Relaxed crystal structures

LaCoGe2 (R-3m), relaxed in r2SCAN:
{"group": "R-3m", "cell": {"a": 4.057, "c": 16.262}, "sites": [["La", "3b", 0, 0, 0.5], ["Co", "3a", 0, 0, 0], ["Ge", "6c", 0, 0, 0.2894]]}

YCoSn2 (Cmcm), relaxed in r2SCAN:
{"group": "Cmcm", "cell": {"a": 4.21, "b": 10.824, "c": 7.288}, "sites": [["Y", "4c", 0, 0.4314, 0.25], ["Co", "4c", 0, 0.7071, 0.25], ["Sn", "8f", 0, 0.1438, 0.0471]]}

AcCoPb2 (Cmcm), relaxed in PBEsol:
{"group": "Cmcm", "cell": {"a": 4.682, "b": 18.549, "c": 4.742}, "sites": [["Ac", "4c", 0, 0.1118, 0.25], ["Co", "4c", 0, 0.3149, 0.25], ["Pb", "4c", 0, 0.4498, 0.25], ["Pb", "4c", 0, 0.7494, 0.25]]}

LaCoSn2 (Cmcm), relaxed in PBEsol:
{"group": "Cmcm", "cell": {"a": 4.469, "b": 18.044, "c": 4.512}, "sites": [["La", "4c", 0, 0.1118, 0.25], ["Co", "4c", 0, 0.3176, 0.25], ["Sn", "4c", 0, 0.4519, 0.25], ["Sn", "4c", 0, 0.7495, 0.25]]}

LaCoGe2 (Cmcm), relaxed in r2SCAN:
{"group": "Cmcm", "cell": {"a": 4.253, "b": 17.547, "c": 4.187}, "sites": [["La", "4c", 0, 0.1096, 0.25], ["Ge", "4c", 0, 0.3089, 0.25], ["Ge", "4c", 0, 0.46, 0.25], ["Co", "4c", 0, 0.7491, 0.25]]}
